Relaxed structures: amorphous Al0.9Pr0.1O0.91N0.39 on GaN

The learned potential PET-MAD made the insulator by melting and quenching. DFT then relaxed each cell, the stacks only partly.

A periodic stack with two interfaces, and hydrogen caps where the channel is cut (Al54Ga120H18N146O60Pr6), relaxed in r2SCAN:
404
Lattice="9.5674 5.5237 0 -9.5674 5.5237 0 0 0 47.2894" pbc="T T T"
Ga -4.777 2.776 0.015
Ga 1.528 2.858 0.05
Ga 6.38 5.523 0.035
Ga -6.336 5.627 0.019
Ga -0.03 5.561 0.13
Ga 3.161 5.55 0.139
Ga -1.624 8.335 0.057
Ga 1.516 8.344 0.068
N -3.249 7.357 0.518
N -0.019 1.845 0.646
N 3.162 1.956 0.606
N -4.763 4.617 0.63
N -1.616 4.577 0.607
N 4.781 4.607 0.628
N 8.008 4.668 0.632
N 3.157 7.426 0.617
N -7.948 4.668 0.655
N 1.564 4.659 0.746
N -0.05 7.411 0.716
N 6.351 7.358 0.655
Ga -3.211 7.356 2.525
Ga -0.004 1.837 2.588
Ga 3.192 1.866 2.566
Ga -7.971 4.62 2.594
Ga -4.776 4.607 2.574
Ga -1.609 4.597 2.575
Ga 1.589 4.604 2.65
Ga 4.788 4.589 2.583
Ga 7.985 4.618 2.59
Ga -0.007 7.373 2.635
Ga 3.186 7.381 2.596
Ga 6.376 7.364 2.6
N 0 0 3.237
N -4.784 2.762 3.237
N -1.595 2.762 3.237
N 1.595 2.762 3.237
N 4.784 2.762 3.237
N -6.378 5.524 3.237
N -3.189 5.524 3.237
N 0 5.524 3.237
N 3.189 5.524 3.237
N 6.378 5.524 3.237
N -1.595 8.286 3.237
N 1.595 8.286 3.237
Ga 0 0 5.194
Ga -4.784 2.762 5.194
Ga -1.595 2.762 5.194
Ga 1.595 2.762 5.194
Ga 4.784 2.762 5.194
Ga -6.378 5.524 5.194
Ga -3.189 5.524 5.194
Ga 0 5.524 5.194
Ga 3.189 5.524 5.194
Ga 6.378 5.524 5.194
Ga -1.595 8.286 5.194
Ga 1.595 8.286 5.194
N -3.189 1.841 5.835
N 0 1.841 5.835
N 3.189 1.841 5.835
N -7.973 4.603 5.835
N -4.784 4.603 5.835
N -1.595 4.603 5.835
N 1.595 4.603 5.835
N 4.784 4.603 5.835
N 7.973 4.603 5.835
N -3.189 7.365 5.835
N 0 7.365 5.835
N 3.189 7.365 5.835
Ga -3.189 1.841 7.792
Ga 0 1.841 7.792
Ga 3.189 1.841 7.792
Ga -7.973 4.603 7.792
Ga -4.784 4.603 7.792
Ga -1.595 4.603 7.792
Ga 1.595 4.603 7.792
Ga 4.784 4.603 7.792
Ga 7.973 4.603 7.792
Ga -3.189 7.365 7.792
Ga 0 7.365 7.792
Ga 3.189 7.365 7.792
N 0 0 8.432
N -4.784 2.762 8.432
N -1.595 2.762 8.432
N 1.595 2.762 8.432
N 4.784 2.762 8.432
N -6.378 5.524 8.432
N -3.189 5.524 8.432
N 0 5.524 8.432
N 3.189 5.524 8.432
N 6.378 5.524 8.432
N -1.595 8.286 8.432
N 1.595 8.286 8.432
Ga 0 0 10.389
Ga -4.784 2.762 10.389
Ga -1.595 2.762 10.389
Ga 1.595 2.762 10.389
Ga 4.784 2.762 10.389
Ga -6.378 5.524 10.389
Ga -3.189 5.524 10.389
Ga 0 5.524 10.389
Ga 3.189 5.524 10.389
Ga 6.378 5.524 10.389
Ga -1.595 8.286 10.389
Ga 1.595 8.286 10.389
N -3.189 1.841 11.029
N 0 1.841 11.029
N 3.189 1.841 11.029
N -7.973 4.603 11.029
N -4.784 4.603 11.029
N -1.595 4.603 11.029
N 1.595 4.603 11.029
N 4.784 4.603 11.029
N 7.973 4.603 11.029
N -3.189 7.365 11.029
N 0 7.365 11.029
N 3.189 7.365 11.029
H -3.189 1.841 12.049
H 0 1.841 12.049
H 3.189 1.841 12.049
H -7.973 4.603 12.049
H -1.595 4.603 12.049
H 4.784 4.603 12.049
H -3.189 7.365 12.049
H 0 7.365 12.049
H 3.189 7.365 12.049
H -3.189 1.841 16.009
H 0 1.841 16.009
H 3.189 1.841 16.009
H -7.973 4.603 16.009
H -1.595 4.603 16.009
H 4.784 4.603 16.009
H -3.189 7.365 16.009
H 0 7.365 16.009
H 3.189 7.365 16.009
N -3.189 1.841 17.029
N 0 1.841 17.029
N 3.189 1.841 17.029
N -7.973 4.603 17.029
N -4.784 4.603 17.029
N -1.595 4.603 17.029
N 1.595 4.603 17.029
N 4.784 4.603 17.029
N 7.973 4.603 17.029
N -3.189 7.365 17.029
N 0 7.365 17.029
N 3.189 7.365 17.029
Ga 0 0 17.669
Ga -4.784 2.762 17.669
Ga -1.595 2.762 17.669
Ga 1.595 2.762 17.669
Ga 4.784 2.762 17.669
Ga -6.378 5.524 17.669
Ga -3.189 5.524 17.669
Ga 0 5.524 17.669
Ga 3.189 5.524 17.669
Ga 6.378 5.524 17.669
Ga -1.595 8.286 17.669
Ga 1.595 8.286 17.669
N 0 0 19.626
N -4.784 2.762 19.626
N -1.595 2.762 19.626
N 1.595 2.762 19.626
N 4.784 2.762 19.626
N -6.378 5.524 19.626
N -3.189 5.524 19.626
N 0 5.524 19.626
N 3.189 5.524 19.626
N 6.378 5.524 19.626
N -1.595 8.286 19.626
N 1.595 8.286 19.626
Ga -3.189 1.841 20.266
Ga 0 1.841 20.266
Ga 3.189 1.841 20.266
Ga -7.973 4.603 20.266
Ga -4.784 4.603 20.266
Ga -1.595 4.603 20.266
Ga 1.595 4.603 20.266
Ga 4.784 4.603 20.266
Ga 7.973 4.603 20.266
Ga -3.189 7.365 20.266
Ga 0 7.365 20.266
Ga 3.189 7.365 20.266
N -3.189 1.841 22.223
N 0 1.841 22.223
N 3.189 1.841 22.223
N -7.973 4.603 22.223
N -4.784 4.603 22.223
N -1.595 4.603 22.223
N 1.595 4.603 22.223
N 4.784 4.603 22.223
N 7.973 4.603 22.223
N -3.189 7.365 22.223
N 0 7.365 22.223
N 3.189 7.365 22.223
Ga 0 0 22.863
Ga -4.784 2.762 22.863
Ga -1.595 2.762 22.863
Ga 1.595 2.762 22.863
Ga 4.784 2.762 22.863
Ga -6.378 5.524 22.863
Ga -3.189 5.524 22.863
Ga 0 5.524 22.863
Ga 3.189 5.524 22.863
Ga 6.378 5.524 22.863
Ga -1.595 8.286 22.863
Ga 1.595 8.286 22.863
N 0 0 24.82
N -4.784 2.762 24.82
N -1.595 2.762 24.82
N 1.595 2.762 24.82
N 4.784 2.762 24.82
N -6.378 5.524 24.82
N -3.189 5.524 24.82
N 0 5.524 24.82
N 3.189 5.524 24.82
N 6.378 5.524 24.82
N -1.595 8.286 24.82
N 1.595 8.286 24.82
Ga -0.008 1.833 25.446
Ga -6.363 7.35 25.45
Ga -4.778 4.581 25.459
Ga -1.59 4.604 25.461
Ga 1.589 4.623 25.468
Ga 4.795 4.598 25.478
Ga 7.963 4.612 25.451
Ga -3.201 7.361 25.467
Ga 0.016 7.366 25.501
Ga 3.197 7.378 25.492
Ga 6.364 7.36 25.463
Ga 1.604 10.114 25.496
N 0.027 1.818 27.427
N -4.754 4.514 27.376
N -1.567 4.58 27.391
N 4.809 4.576 27.418
N 7.969 4.617 27.375
N -6.375 7.306 27.411
N -3.22 7.332 27.408
N 6.377 7.326 27.377
N 3.215 7.359 27.421
N 1.58 4.614 27.497
N 0.035 7.358 27.485
N 1.638 10.086 27.466
Ga 1.624 2.747 27.842
Ga -1.616 2.712 28.014
Ga -6.295 5.44 28.041
Ga -3.198 5.474 27.982
Ga 3.239 5.535 28.023
Ga -1.614 8.278 27.952
Ga 0.028 11.007 28.03
Ga -0.061 5.533 28.148
Ga 6.374 5.532 28.072
Ga 4.834 8.214 28.201
Ga -4.789 8.275 28.162
Ga 1.663 8.251 28.205
O -1.817 8.508 29.739
O -1.727 2.676 29.804
O -3.167 5.238 29.814
O 3.431 5.636 29.85
O -0.101 10.79 29.835
O -5.867 5.303 29.881
N 4.404 2.749 29.97
O -0.474 5.546 30.043
O 6.56 5.601 29.982
O 1.958 8.184 30.041
N 4.883 8.061 30.092
Al 7.953 4.61 30.41
Al -1.815 4.192 30.601
O 1.788 3.883 30.764
Al 3.567 4.123 30.778
Al -5.868 6.822 30.797
Al -4.633 4.202 30.855
Al 3.269 7.157 30.885
O 1.964 1.271 31.167
Al 6.078 6.956 31.171
Al 0.723 5.242 31.396
Pr -2.375 7.099 31.479
Pr 1.419 10.059 31.559
Al 1.058 2.635 31.801
O -0.387 3.759 31.815
O -1.286 9.634 32.015
N -2.998 4.441 32.104
O 4.567 6.482 32.074
O -4.683 6.744 32.187
N 1.954 6.303 32.262
N -5.795 4.185 32.37
O -2.349 1.48 32.512
O 3.93 3.916 32.583
Al -1.485 4.295 33.171
Al 3.529 5.612 33.205
N -0.871 6.025 33.193
Al -4.346 5.084 33.257
Al -4.858 8.053 33.446
O 1.34 2.561 33.463
O -3.111 8.426 33.736
Al -1.677 9.54 33.705
Al 0.81 6.834 33.77
Al -6.559 3.829 34.029
N -7.899 5.095 34.127
Al -1.948 1.572 34.219
N -0.354 8.322 34.299
Al 1.991 1.362 34.529
O -1.057 3.175 34.451
O -5.781 6.958 34.503
O 2.391 7.761 34.501
O -3.368 5.943 34.556
Al -1.763 6.96 34.63
N 8.276 5.448 34.855
O 4.014 5.524 34.927
O -5.118 4.215 34.999
O 1.288 5.445 35.002
Al 0.345 9.861 35.091
Al 0.425 3.852 35.425
O 6.264 7.367 35.405
Al 2.657 6.555 35.813
O 1.593 2.513 35.941
Al -4.734 5.9 35.867
Al 5.322 5.953 36.147
Al -4.322 3.1 36.267
N -1.681 7.044 36.519
O -4.793 7.56 36.678
O -0.653 4.325 36.79
Al 8.199 5.334 36.78
N 0.209 9.688 36.931
N 6.377 4.639 37.041
N 4.202 7.205 36.974
Al -3.144 8.179 37.01
Al 2.97 2.179 37.128
O -6.832 5.939 37.111
N -3.862 4.715 37.217
O 1.612 7.067 37.186
Al -0.018 7.835 37.242
Al -1.988 5.333 37.454
O -0.939 1.128 37.868
Al -7.979 4.895 38.043
O 2.541 3.426 38.255
Al 2.993 7.392 38.403
O 3.002 9.265 38.624
Al -5.008 4.773 38.72
Pr 0.014 3.332 38.842
N -2.987 8.005 38.784
Al 6.156 4.236 38.939
O -0.048 7.753 39.032
N -1.543 5.312 39.341
O -5.515 6.317 39.507
Al -0.904 0.642 39.616
Al 3.067 4.317 39.69
N -8.823 5.214 39.711
N 3.013 6.188 39.84
Al -1.682 7.191 39.751
O 7.161 5.271 39.896
Al -4.342 7.554 40.008
N 4.755 3.855 40.19
O -4.329 4.122 40.269
Al 0.36 9.047 40.252
N -1.158 2.207 40.493
Al -2.804 4.954 40.718
O 1.643 3.741 40.75
O -1.03 8.398 41.099
N -3.127 6.755 41.166
O 1.703 8.495 41.242
Pr -6.482 4.855 41.361
Pr 5.481 5.855 41.391
Pr 1.174 6.234 41.383
Al -1.502 2.626 42.167
Al -2.263 7.971 42.244
Al 1.73 2.932 42.365
O -2.224 4.293 42.355
O -6.832 7.028 42.806
O 6.502 3.907 42.947
O -2.703 1.628 43.016
O 0.068 2.487 43.106
N 2.329 4.341 43.311
O -4.506 5.739 43.391
N -1.466 6.922 43.492
Al -2.679 5.6 43.556
O 4.401 6.271 43.642
N 3.135 9.233 43.693
O 1.414 6.808 43.772
Al 3.057 7.454 43.956
Al -5.63 6.961 44.142
Al 3.833 4.619 44.294
Al -4.937 4.438 44.648
Al 6.268 7.041 44.636
Al 1.365 4.988 44.733
Al -0.19 7.418 44.679
Al -3.04 9.227 44.676
Al -0.012 1.981 44.79
Al -7.653 4.618 44.837
N 4.73 3.025 45.048
O 0.518 0.313 45.309
O -3.211 5.008 45.308
O -4.544 2.678 45.406
O 6.307 5.397 45.432
O -1.678 2.158 45.467
N -6.197 5.654 45.454
O -1.609 8.545 45.52
O 0.999 3.238 45.577
O 2.916 5.471 45.615
O 0.057 5.848 45.614
O 1.085 8.667 45.555
Ga 4.723 2.814 47.053
Ga -3.176 5.48 47.123
Ga 0.052 0.034 47.217
Ga -1.625 2.729 47.267

A periodic stack with two interfaces, and hydrogen caps where the channel is cut (Al54Ga120H18N146O60Pr6), relaxed in r2SCAN:
404
Lattice="9.5674 5.5237 0 -9.5674 5.5237 0 0 0 47.6973" pbc="T T T"
Ga 1.71 2.82 0.114
Ga -3.132 5.524 0.133
Ga 3.271 5.585 0.184
Ga -1.556 2.74 0.313
Ga 0.085 5.557 0.263
N -7.937 4.64 0.507
N -4.74 4.575 0.578
N 4.858 4.577 0.626
N 8.023 4.643 0.622
N 6.404 7.331 0.559
N -6.296 7.357 0.625
N -3.129 7.406 0.586
N 0.087 1.892 0.655
N -1.543 4.591 0.711
N 0.008 7.417 0.653
N 3.235 7.43 0.664
N 1.683 4.634 0.77
Ga -7.96 4.606 2.506
Ga -4.797 4.587 2.543
Ga 0.026 1.833 2.636
Ga 4.799 4.585 2.579
Ga 7.976 4.608 2.574
Ga 6.347 7.349 2.576
Ga -6.349 7.352 2.567
Ga -3.184 7.389 2.56
Ga 0.003 7.4 2.595
Ga 3.189 7.39 2.579
Ga -1.596 4.611 2.677
Ga 1.614 4.603 2.677
N 0 0 3.237
N -4.784 2.762 3.237
N -1.595 2.762 3.237
N 1.595 2.762 3.237
N 4.784 2.762 3.237
N -6.378 5.524 3.237
N -3.189 5.524 3.237
N 0 5.524 3.237
N 3.189 5.524 3.237
N 6.378 5.524 3.237
N -1.595 8.286 3.237
N 1.595 8.286 3.237
Ga 0 0 5.194
Ga -4.784 2.762 5.194
Ga -1.595 2.762 5.194
Ga 1.595 2.762 5.194
Ga 4.784 2.762 5.194
Ga -6.378 5.524 5.194
Ga -3.189 5.524 5.194
Ga 0 5.524 5.194
Ga 3.189 5.524 5.194
Ga 6.378 5.524 5.194
Ga -1.595 8.286 5.194
Ga 1.595 8.286 5.194
N -3.189 1.841 5.835
N 0 1.841 5.835
N 3.189 1.841 5.835
N -7.973 4.603 5.835
N -4.784 4.603 5.835
N -1.595 4.603 5.835
N 1.595 4.603 5.835
N 4.784 4.603 5.835
N 7.973 4.603 5.835
N -3.189 7.365 5.835
N 0 7.365 5.835
N 3.189 7.365 5.835
Ga -3.189 1.841 7.792
Ga 0 1.841 7.792
Ga 3.189 1.841 7.792
Ga -7.973 4.603 7.792
Ga -4.784 4.603 7.792
Ga -1.595 4.603 7.792
Ga 1.595 4.603 7.792
Ga 4.784 4.603 7.792
Ga 7.973 4.603 7.792
Ga -3.189 7.365 7.792
Ga 0 7.365 7.792
Ga 3.189 7.365 7.792
N 0 0 8.432
N -4.784 2.762 8.432
N -1.595 2.762 8.432
N 1.595 2.762 8.432
N 4.784 2.762 8.432
N -6.378 5.524 8.432
N -3.189 5.524 8.432
N 0 5.524 8.432
N 3.189 5.524 8.432
N 6.378 5.524 8.432
N -1.595 8.286 8.432
N 1.595 8.286 8.432
Ga 0 0 10.389
Ga -4.784 2.762 10.389
Ga -1.595 2.762 10.389
Ga 1.595 2.762 10.389
Ga 4.784 2.762 10.389
Ga -6.378 5.524 10.389
Ga -3.189 5.524 10.389
Ga 0 5.524 10.389
Ga 3.189 5.524 10.389
Ga 6.378 5.524 10.389
Ga -1.595 8.286 10.389
Ga 1.595 8.286 10.389
N -3.189 1.841 11.029
N 0 1.841 11.029
N 3.189 1.841 11.029
N -7.973 4.603 11.029
N -4.784 4.603 11.029
N -1.595 4.603 11.029
N 1.595 4.603 11.029
N 4.784 4.603 11.029
N 7.973 4.603 11.029
N -3.189 7.365 11.029
N 0 7.365 11.029
N 3.189 7.365 11.029
H -3.189 1.841 12.049
H 0 1.841 12.049
H 3.189 1.841 12.049
H -7.973 4.603 12.049
H -1.595 4.603 12.049
H 4.784 4.603 12.049
H -3.189 7.365 12.049
H 0 7.365 12.049
H 3.189 7.365 12.049
H -3.189 1.841 16.009
H 0 1.841 16.009
H 3.189 1.841 16.009
H -7.973 4.603 16.009
H -1.595 4.603 16.009
H 4.784 4.603 16.009
H -3.189 7.365 16.009
H 0 7.365 16.009
H 3.189 7.365 16.009
N -3.189 1.841 17.029
N 0 1.841 17.029
N 3.189 1.841 17.029
N -7.973 4.603 17.029
N -4.784 4.603 17.029
N -1.595 4.603 17.029
N 1.595 4.603 17.029
N 4.784 4.603 17.029
N 7.973 4.603 17.029
N -3.189 7.365 17.029
N 0 7.365 17.029
N 3.189 7.365 17.029
Ga 0 0 17.669
Ga -4.784 2.762 17.669
Ga -1.595 2.762 17.669
Ga 1.595 2.762 17.669
Ga 4.784 2.762 17.669
Ga -6.378 5.524 17.669
Ga -3.189 5.524 17.669
Ga 0 5.524 17.669
Ga 3.189 5.524 17.669
Ga 6.378 5.524 17.669
Ga -1.595 8.286 17.669
Ga 1.595 8.286 17.669
N 0 0 19.626
N -4.784 2.762 19.626
N -1.595 2.762 19.626
N 1.595 2.762 19.626
N 4.784 2.762 19.626
N -6.378 5.524 19.626
N -3.189 5.524 19.626
N 0 5.524 19.626
N 3.189 5.524 19.626
N 6.378 5.524 19.626
N -1.595 8.286 19.626
N 1.595 8.286 19.626
Ga -3.189 1.841 20.266
Ga 0 1.841 20.266
Ga 3.189 1.841 20.266
Ga -7.973 4.603 20.266
Ga -4.784 4.603 20.266
Ga -1.595 4.603 20.266
Ga 1.595 4.603 20.266
Ga 4.784 4.603 20.266
Ga 7.973 4.603 20.266
Ga -3.189 7.365 20.266
Ga 0 7.365 20.266
Ga 3.189 7.365 20.266
N -3.189 1.841 22.223
N 0 1.841 22.223
N 3.189 1.841 22.223
N -7.973 4.603 22.223
N -4.784 4.603 22.223
N -1.595 4.603 22.223
N 1.595 4.603 22.223
N 4.784 4.603 22.223
N 7.973 4.603 22.223
N -3.189 7.365 22.223
N 0 7.365 22.223
N 3.189 7.365 22.223
Ga 0 0 22.863
Ga -4.784 2.762 22.863
Ga -1.595 2.762 22.863
Ga 1.595 2.762 22.863
Ga 4.784 2.762 22.863
Ga -6.378 5.524 22.863
Ga -3.189 5.524 22.863
Ga 0 5.524 22.863
Ga 3.189 5.524 22.863
Ga 6.378 5.524 22.863
Ga -1.595 8.286 22.863
Ga 1.595 8.286 22.863
N 0 0 24.82
N -4.784 2.762 24.82
N -1.595 2.762 24.82
N 1.595 2.762 24.82
N 4.784 2.762 24.82
N -6.378 5.524 24.82
N -3.189 5.524 24.82
N 0 5.524 24.82
N 3.189 5.524 24.82
N 6.378 5.524 24.82
N -1.595 8.286 24.82
N 1.595 8.286 24.82
Ga 3.175 7.354 25.449
Ga 6.374 7.36 25.445
Ga -0.002 1.834 25.484
Ga 3.18 1.841 25.494
Ga -7.978 4.614 25.48
Ga -4.787 4.616 25.455
Ga -1.608 4.605 25.486
Ga 1.589 4.6 25.499
Ga 4.779 4.605 25.475
Ga -3.192 7.358 25.475
Ga -0.007 7.357 25.477
Ga -1.6 10.122 25.484
N -4.846 4.626 27.367
N -1.655 4.582 27.441
N 4.731 4.6 27.414
N -3.233 7.336 27.403
N -0.033 7.316 27.444
N 3.099 7.319 27.38
N 6.329 7.355 27.377
N -1.645 10.092 27.419
N 1.546 10.152 27.43
N -0.043 1.818 27.457
N 3.122 1.849 27.483
N 1.548 4.571 27.486
Ga 4.701 8.292 27.948
Ga -1.659 2.725 27.991
Ga 4.747 2.749 28.042
Ga 1.542 8.287 27.998
Ga -6.408 5.531 28.099
Ga -0.055 5.477 28.107
Ga 3.144 5.503 28.092
Ga 6.335 5.531 28.074
Ga 9.487 5.504 28.138
Ga -1.64 8.227 28.087
Ga 1.525 2.741 28.152
Ga -3.294 5.516 28.151
N 4.556 8.31 29.789
O -4.662 8.309 29.882
O 1.484 8.632 29.875
O -1.732 2.604 29.958
O 1.247 2.81 30.048
O -0.267 5.255 29.985
O -6.361 5.446 29.989
N -3.294 5.424 30.042
O 9.268 5.384 29.98
O 3.231 5.548 29.985
N 6.229 5.515 29.982
N -1.619 8.149 30.025
Al 6.348 3.665 30.394
Al 3.102 9.229 30.409
Al -0.116 9.226 30.57
Al -3.269 3.635 30.686
Al 4.745 6.599 30.678
Al -1.698 6.148 30.754
Al -0.394 3.581 30.874
Al 7.251 6.637 31.096
Al 3.033 4.563 31.463
Al 1.581 1.837 31.572
Pr -4.831 6.506 31.703
N -3.668 2.22 31.823
O -1.762 4.402 31.768
O 3.091 2.838 32.136
O -3.371 8.866 32.122
O 4.402 5.499 32.163
O 3.18 9.029 32.181
N 0.161 2.612 32.412
O -7.805 5.837 32.438
N -0.057 9.136 32.39
O -1.98 6.713 32.54
O 7.338 5.725 32.616
O 1.906 5.085 32.797
Al -1.695 8.454 32.85
Al 1.655 9.595 32.921
Al -4.765 2.998 33.068
Al 5.852 4.763 33.196
Al -2.179 5.087 33.397
Al 0.745 3.872 33.627
N -3.983 4.598 33.556
Pr -0.318 0.522 33.803
Al 3.112 5.868 33.967
Al 3.486 2.934 34.054
O -5.249 6.974 34.189
O 3.932 7.441 34.22
O -2.337 9.37 34.27
N 4.416 4.504 34.469
N -0.672 4.716 34.474
O 1.453 9.639 34.64
O 1.913 3.181 34.825
Al -4.538 5.589 35.064
O 1.842 6.237 35.33
Al 0.11 6.03 35.624
O -2.92 5.952 35.659
O -0.715 2.058 35.777
Al -1.345 3.724 35.944
Al -1.875 9.098 35.898
N -0.684 7.683 36.073
Al 0.653 9.027 36.05
Al 5.023 4.9 36.162
O 5.826 6.464 36.192
O -0.603 10.354 36.186
O -5.566 4.864 36.331
Pr 3.574 7.642 36.547
O 6.267 3.825 36.876
Al -0.272 0.86 37.014
Al -1.942 6.489 37.007
O 1.458 1.035 37.158
N -0.638 5.012 37.182
O 3.644 5.235 37.188
O -2.565 3.222 37.262
Pr 2.071 3.614 37.29
O 1.847 9.135 37.311
Al -6.935 5.225 37.376
Al 6.612 7.041 37.606
O 4.137 2.557 38.056
O 8.083 6.367 38.302
Al -3.732 8.545 38.424
Al -1.616 4.083 38.52
N -2.779 6.988 38.495
O 5.271 7.094 38.828
O -6.619 5.618 39.095
O -0.476 3.124 39.412
Al -6.047 7.286 39.476
O 1.378 6.69 39.624
O 2.279 3.002 39.801
O -2.973 4.294 39.783
N 6.019 4.118 39.965
Al -3.141 6.139 40.034
Al -4.075 2.859 40.161
Al 5.2 5.715 40.266
Al 0.782 3.47 40.536
Al -6.209 4.931 40.711
Al 2.614 7.289 40.739
N 3.809 8.693 40.704
Pr -1.164 0.951 40.798
N -4.884 6.496 40.782
Al 0.083 6.677 40.811
N -1.777 6.961 41.143
O 6.219 7.01 41.078
Al -2.351 8.86 41.146
O -0.78 9.724 41.123
O 3.594 5.706 41.239
O 0.31 4.959 41.424
O 0.533 2.273 41.791
O 1.218 7.773 41.869
N -7.528 5.197 41.988
Al 0.674 9.477 42.093
Al -4.679 7.398 42.382
Al 1.871 1.417 42.548
Al 3.32 4.566 42.703
N -3.145 8.577 42.91
N 3.325 2.627 42.985
Al -2.215 6.918 42.96
Al 0.097 4.784 43.163
O -3.835 6.124 43.457
O 8.294 6.101 43.48
O 1.828 4.953 43.667
O 4.604 5.137 43.782
O 0.06 9.307 43.759
N -0.796 6.349 43.947
O 1.368 1.391 44.234
N -0.764 3.567 44.265
Al -0.361 1.798 44.401
Pr 3.054 9.214 44.391
Al 5.662 3.817 44.473
Al -1.065 10.357 44.71
Al -0.018 7.848 44.815
Al 2.959 1.986 44.946
Al -1.295 5.025 45.185
Al 4.733 6.242 45.195
Al -4.263 6.264 45.181
Al 1.792 4.804 45.437
N -6.001 5.723 45.61
N 4.763 8.006 45.57
N -4.687 8.064 45.579
O 6.203 5.202 45.693
N 1.544 8.056 45.691
O -1.362 8.754 45.736
O -0.524 0.54 45.904
O 2.031 3.134 45.998
O -2.834 5.5 45.965
O 3.278 5.528 46.026
O 0.222 5.294 46.153
Ga 4.796 8.277 47.428
Ga -6.302 5.544 47.512
Ga -4.743 8.291 47.508
Ga 1.637 8.253 47.519
Ga 0.027 0.067 47.631
Ga 6.435 5.469 47.606
Ga -1.536 8.357 47.62
